Relaxed crystal structures

W2MoMn3B4 (Amm2), relaxed in r2SCAN:
{"group": "Amm2", "cell": {"a": 3.14, "b": 8.105, "c": 8.061}, "sites": [["W", "4d", 0, 0.1771, 0], ["Mo", "2a", 0, 0, 0.3265], ["Mn", "2a", 0, 0, 0.6797], ["Mn", "4e", 0.5, 0.2464, 0.7493], ["B", "2b", 0.5, 0, 0.1134], ["B", "2b", 0.5, 0, 0.88], ["B", "4e", 0.5, 0.1108, 0.5088]]}

MoMnGaC (P63mc), relaxed in r2SCAN:
{"group": "P6_3mc", "cell": {"a": 2.993, "c": 12.675}, "sites": [["C", "2a", 0, 0, 0], ["Mo", "2b", "1/3", "2/3", 0.0958], ["Ga", "2b", "1/3", "2/3", 0.7632], ["Mn", "2b", "1/3", "2/3", 0.4212]]}

MoMnPt2 (P4/mmm), relaxed in r2SCAN:
{"group": "P4/mmm", "cell": {"a": 2.765, "c": 7.82}, "sites": [["Mn", "1a", 0, 0, 0], ["Mo", "1b", 0, 0, 0.5], ["Pt", "2h", 0.5, 0.5, 0.2463]]}

MoMnRh2 (P4/mmm), relaxed in r2SCAN:
{"group": "P4/mmm", "cell": {"a": 2.785, "c": 7.34}, "sites": [["Mn", "1a", 0, 0, 0], ["Mo", "1b", 0, 0, 0.5], ["Rh", "2h", 0.5, 0.5, 0.2488]]}

Mo2MnRh3 (P4/mmm), relaxed in r2SCAN:
{"group": "P4/mmm", "cell": {"a": 2.76, "c": 11.267}, "sites": [["Mn", "1a", 0, 0, 0], ["Rh", "2h", 0.5, 0.5, 0.1645], ["Mo", "2g", 0, 0, 0.3286], ["Rh", "1d", 0.5, 0.5, 0.5]]}

MoMnRuRh (P4mm), relaxed in r2SCAN:
{"group": "P4mm", "cell": {"a": 2.789, "c": 7.276}, "sites": [["Mn", "1a", 0, 0, 0], ["Rh", "1b", 0.5, 0.5, 0.2466], ["Mo", "1a", 0, 0, 0.5035], ["Ru", "1b", 0.5, 0.5, 0.7533]]}

MoMnRh2 (Pmma), relaxed in r2SCAN:
{"group": "Pmma", "cell": {"a": 4.363, "b": 2.779, "c": 9.337}, "sites": [["Mn", "2e", 0.25, 0, 0.0928], ["Mo", "2e", 0.25, 0, 0.5879], ["Rh", "2f", 0.25, 0.5, 0.336], ["Rh", "2f", 0.25, 0.5, 0.8506]]}

MoMnRh2 (I4/mmm), relaxed in r2SCAN:
{"group": "I4/mmm", "cell": {"a": 3.892, "c": 7.458}, "sites": [["Mn", "2a", 0, 0, 0], ["Mo", "2b", 0, 0, 0.5], ["Rh", "4d", 0, 0.5, 0.25]]}
